Relaxed structures from a DFT study of MoO2(HCl)N adsorbed on Mo/N-terminated β-Mo2N(001)

They can include metastable forms and reference structures, such as a clean host or a free molecule. Learned potentials proposed many of the starting structures, and made any amorphous part.

A slab (ClHMo73N37O2), relaxed in rev-vdW-DF2 with the first 72 atoms held:
114
Lattice="12.0037 0 0 -3.0009 9.0027 0 0 0 27.5" pbc="T T F"
Mo 1.511 1.5 6
Mo 7.512 1.5 6
Mo -1.49 4.501 6
Mo 4.511 4.501 6
Mo 1.51 7.502 6
Mo 7.512 7.502 6
N 0.01 0 6.094
N 6.012 0 6.094
N 3.011 3.001 6.094
N 9.013 3.001 6.094
N 0.01 6.002 6.094
N 6.012 6.002 6.094
Mo 4.511 1.5 6.189
Mo 10.513 1.5 6.189
Mo 1.511 4.501 6.189
Mo 7.512 4.501 6.189
Mo -1.49 7.502 6.189
Mo 4.511 7.502 6.189
Mo 3.011 0 7.997
Mo 9.013 0 7.997
Mo 0.01 3.001 7.997
Mo 6.012 3.001 7.997
Mo 3.011 6.002 7.997
Mo 9.013 6.002 7.997
N 1.511 1.5 8.091
N 7.512 1.5 8.091
N -1.49 4.501 8.091
N 4.511 4.501 8.091
N 1.51 7.502 8.091
N 7.512 7.502 8.091
Mo 0.01 0 8.185
Mo 6.012 0 8.185
Mo 3.011 3.001 8.185
Mo 9.013 3.001 8.185
Mo 0.01 6.002 8.185
Mo 6.012 6.002 8.185
Mo 4.511 1.5 9.993
Mo 10.513 1.5 9.993
Mo 1.511 4.501 9.993
Mo 7.512 4.501 9.993
Mo -1.49 7.502 9.993
Mo 4.511 7.502 9.993
N 3.011 0 10.088
N 9.013 0 10.088
N 0.01 3.001 10.088
N 6.012 3.001 10.088
N 3.011 6.002 10.088
N 9.013 6.002 10.088
Mo 1.511 1.5 10.182
Mo 7.512 1.5 10.182
Mo -1.49 4.501 10.182
Mo 4.511 4.501 10.182
Mo 1.51 7.502 10.182
Mo 7.512 7.502 10.182
Mo 0.01 0 11.99
Mo 6.012 0 11.99
Mo 3.011 3.001 11.99
Mo 9.013 3.001 11.99
Mo 0.01 6.002 11.99
Mo 6.012 6.002 11.99
N 4.511 1.5 12.084
N 10.513 1.5 12.084
N 1.511 4.501 12.084
N 7.512 4.501 12.084
N -1.49 7.502 12.084
N 4.511 7.502 12.084
Mo 3.011 0 12.178
Mo 9.013 0 12.178
Mo 0.01 3.001 12.178
Mo 6.012 3.001 12.178
Mo 3.011 6.002 12.178
Mo 9.013 6.002 12.178
N 9.004 2.998 14.049
N -2.989 9.001 14.044
N 3.012 8.992 14.019
Mo 1.52 1.5 14.063
Mo 7.493 1.492 14.133
N 3.011 3.014 14.065
N 0 6.006 14.06
N 6.022 5.994 14.062
Mo 1.518 7.526 14.147
Mo 10.511 1.497 14.248
Mo 4.491 4.479 14.182
Mo 7.552 4.53 14.246
Mo 10.491 4.526 14.157
Mo 7.519 7.502 14.163
Mo 4.503 1.465 14.252
Mo 1.539 4.514 14.27
Mo -1.522 7.478 14.251
Mo 4.5 7.48 14.268
Mo -0.008 3.025 15.945
Mo 9.035 0.009 15.965
Mo 9.096 3.015 16.041
Mo 0.018 5.979 16.049
Mo 2.996 5.999 15.993
Mo 6.006 6.011 16.047
Mo 9.004 6.005 15.977
Mo 8.946 8.963 16.041
Mo 3.033 0.106 16.054
N 1.369 1.521 16.127
Mo 6.058 3.006 16.083
Mo 3.007 8.982 16.132
N 7.604 1.498 16.235
Mo 3.116 2.871 16.15
N 4.478 4.554 16.308
N 1.474 7.501 16.282
N -1.493 4.544 16.355
N 7.491 7.466 16.363
N 3.366 1.452 17.669
O 5.981 0.034 18.176
O 6.12 3.301 18.171
Mo 5.048 1.587 18.308
H 6.9 3.401 18.746
Cl 5.02 1.986 20.604

A slab (ClHMo73N37O2), relaxed in rev-vdW-DF2 with the first 72 atoms held:
114
Lattice="12.0037 0 0 -3.0009 9.0027 0 0 0 27.5" pbc="T T F"
Mo 1.511 1.5 6
Mo 7.512 1.5 6
Mo -1.49 4.501 6
Mo 4.511 4.501 6
Mo 1.51 7.502 6
Mo 7.512 7.502 6
N 0.01 0 6.094
N 6.012 0 6.094
N 3.011 3.001 6.094
N 9.013 3.001 6.094
N 0.01 6.002 6.094
N 6.012 6.002 6.094
Mo 4.511 1.5 6.189
Mo 10.513 1.5 6.189
Mo 1.511 4.501 6.189
Mo 7.512 4.501 6.189
Mo -1.49 7.502 6.189
Mo 4.511 7.502 6.189
Mo 3.011 0 7.997
Mo 9.013 0 7.997
Mo 0.01 3.001 7.997
Mo 6.012 3.001 7.997
Mo 3.011 6.002 7.997
Mo 9.013 6.002 7.997
N 1.511 1.5 8.091
N 7.512 1.5 8.091
N -1.49 4.501 8.091
N 4.511 4.501 8.091
N 1.51 7.502 8.091
N 7.512 7.502 8.091
Mo 0.01 0 8.185
Mo 6.012 0 8.185
Mo 3.011 3.001 8.185
Mo 9.013 3.001 8.185
Mo 0.01 6.002 8.185
Mo 6.012 6.002 8.185
Mo 4.511 1.5 9.993
Mo 10.513 1.5 9.993
Mo 1.511 4.501 9.993
Mo 7.512 4.501 9.993
Mo -1.49 7.502 9.993
Mo 4.511 7.502 9.993
N 3.011 0 10.088
N 9.013 0 10.088
N 0.01 3.001 10.088
N 6.012 3.001 10.088
N 3.011 6.002 10.088
N 9.013 6.002 10.088
Mo 1.511 1.5 10.182
Mo 7.512 1.5 10.182
Mo -1.49 4.501 10.182
Mo 4.511 4.501 10.182
Mo 1.51 7.502 10.182
Mo 7.512 7.502 10.182
Mo 0.01 0 11.99
Mo 6.012 0 11.99
Mo 3.011 3.001 11.99
Mo 9.013 3.001 11.99
Mo 0.01 6.002 11.99
Mo 6.012 6.002 11.99
N 4.511 1.5 12.084
N 10.513 1.5 12.084
N 1.511 4.501 12.084
N 7.512 4.501 12.084
N -1.49 7.502 12.084
N 4.511 7.502 12.084
Mo 3.011 0 12.178
Mo 9.013 0 12.178
Mo 0.01 3.001 12.178
Mo 6.012 3.001 12.178
Mo 3.011 6.002 12.178
Mo 9.013 6.002 12.178
N 3.016 2.999 14.046
N 9.011 2.992 14.032
N 0.008 6.001 14.043
N 6.002 0.006 14.061
Mo 7.519 1.526 14.147
Mo 4.527 4.5 14.076
Mo 10.502 4.497 14.077
N 6.012 6.017 14.053
N -2.973 8.991 14.058
Mo 1.525 1.498 14.167
Mo 1.512 4.498 14.246
Mo -1.446 7.53 14.247
Mo 1.485 7.524 14.159
Mo 7.48 7.485 14.172
Mo 4.483 1.479 14.253
Mo 10.511 1.458 14.257
Mo 7.52 4.478 14.26
Mo 4.54 7.522 14.266
Mo 2.989 6.034 15.947
Mo 0.005 -0.001 16.041
Mo 3.017 0.014 15.976
Mo 9.013 0.004 15.993
Mo 0.03 3.006 15.951
Mo 2.943 2.958 16.043
Mo 0.1 6.012 16.038
Mo 6.035 3.138 16.099
N 4.355 4.522 16.135
Mo 6.085 5.883 16.14
Mo 9.062 6.019 16.083
Mo 3.019 8.983 16.05
Mo 8.99 2.964 16.159
N -1.381 4.491 16.165
N 7.471 1.482 16.28
N 7.472 7.544 16.303
N 1.486 1.457 16.367
N 1.506 7.548 16.361
N 6.333 4.507 17.701
Mo 8.122 4.501 18.093
O 9.135 6.067 18.095
O 9.108 2.914 18.173
H 6.33 4.474 20.545
Cl 7.571 4.373 20.909

A slab (ClHMo73N37O2), relaxed in rev-vdW-DF2 with the first 72 atoms held:
114
Lattice="12.0037 0 0 -3.0009 9.0027 0 0 0 27.5" pbc="T T F"
Mo 1.511 1.5 6
Mo 7.512 1.5 6
Mo -1.49 4.501 6
Mo 4.511 4.501 6
Mo 1.51 7.502 6
Mo 7.512 7.502 6
N 0.01 0 6.094
N 6.012 0 6.094
N 3.011 3.001 6.094
N 9.013 3.001 6.094
N 0.01 6.002 6.094
N 6.012 6.002 6.094
Mo 4.511 1.5 6.189
Mo 10.513 1.5 6.189
Mo 1.511 4.501 6.189
Mo 7.512 4.501 6.189
Mo -1.49 7.502 6.189
Mo 4.511 7.502 6.189
Mo 3.011 0 7.997
Mo 9.013 0 7.997
Mo 0.01 3.001 7.997
Mo 6.012 3.001 7.997
Mo 3.011 6.002 7.997
Mo 9.013 6.002 7.997
N 1.511 1.5 8.091
N 7.512 1.5 8.091
N -1.49 4.501 8.091
N 4.511 4.501 8.091
N 1.51 7.502 8.091
N 7.512 7.502 8.091
Mo 0.01 0 8.185
Mo 6.012 0 8.185
Mo 3.011 3.001 8.185
Mo 9.013 3.001 8.185
Mo 0.01 6.002 8.185
Mo 6.012 6.002 8.185
Mo 4.511 1.5 9.993
Mo 10.513 1.5 9.993
Mo 1.511 4.501 9.993
Mo 7.512 4.501 9.993
Mo -1.49 7.502 9.993
Mo 4.511 7.502 9.993
N 3.011 0 10.088
N 9.013 0 10.088
N 0.01 3.001 10.088
N 6.012 3.001 10.088
N 3.011 6.002 10.088
N 9.013 6.002 10.088
Mo 1.511 1.5 10.182
Mo 7.512 1.5 10.182
Mo -1.49 4.501 10.182
Mo 4.511 4.501 10.182
Mo 1.51 7.502 10.182
Mo 7.512 7.502 10.182
Mo 0.01 0 11.99
Mo 6.012 0 11.99
Mo 3.011 3.001 11.99
Mo 9.013 3.001 11.99
Mo 0.01 6.002 11.99
Mo 6.012 6.002 11.99
N 4.511 1.5 12.084
N 10.513 1.5 12.084
N 1.511 4.501 12.084
N 7.512 4.501 12.084
N -1.49 7.502 12.084
N 4.511 7.502 12.084
Mo 3.011 0 12.178
Mo 9.013 0 12.178
Mo 0.01 3.001 12.178
Mo 6.012 3.001 12.178
Mo 3.011 6.002 12.178
Mo 9.013 6.002 12.178
N 9.012 2.995 14.033
N 0.011 6.003 14.047
N 6.007 6.006 14.032
N -2.985 9.001 14.047
N 3.008 2.998 14.059
Mo 4.532 4.514 14.148
Mo 10.503 4.495 14.092
Mo 7.501 7.502 14.1
N 3.004 9.001 14.06
Mo 1.518 1.486 14.162
Mo 7.516 1.525 14.151
Mo 7.491 4.48 14.243
Mo -1.454 7.532 14.242
Mo 1.508 7.502 14.166
Mo 4.499 1.491 14.259
Mo 10.486 1.502 14.278
Mo 1.512 4.499 14.257
Mo 4.538 7.502 14.279
Mo 0.03 0.037 16.04
Mo 9.013 0.019 15.965
Mo 0.031 3.005 15.96
Mo 5.998 3.001 15.979
Mo 0.056 6.022 16.044
Mo 3.006 5.99 15.965
Mo 0.021 8.998 15.971
Mo 3.009 8.978 16.049
Mo 2.978 2.994 16.053
Mo 9.054 6.041 16.126
Mo 8.897 3.059 16.166
N -1.418 4.466 16.183
Mo 6.074 5.888 16.162
N 7.479 7.572 16.196
N 7.47 1.485 16.286
N 4.472 4.481 16.278
N 1.533 1.481 16.352
N 1.524 7.506 16.355
O 8.736 3.224 18.146
O 6.246 5.7 18.141
N 9.24 6.215 18.076
Mo 7.904 4.88 18.346
H -2.22 6.727 18.777
Cl 8.142 5.102 20.646
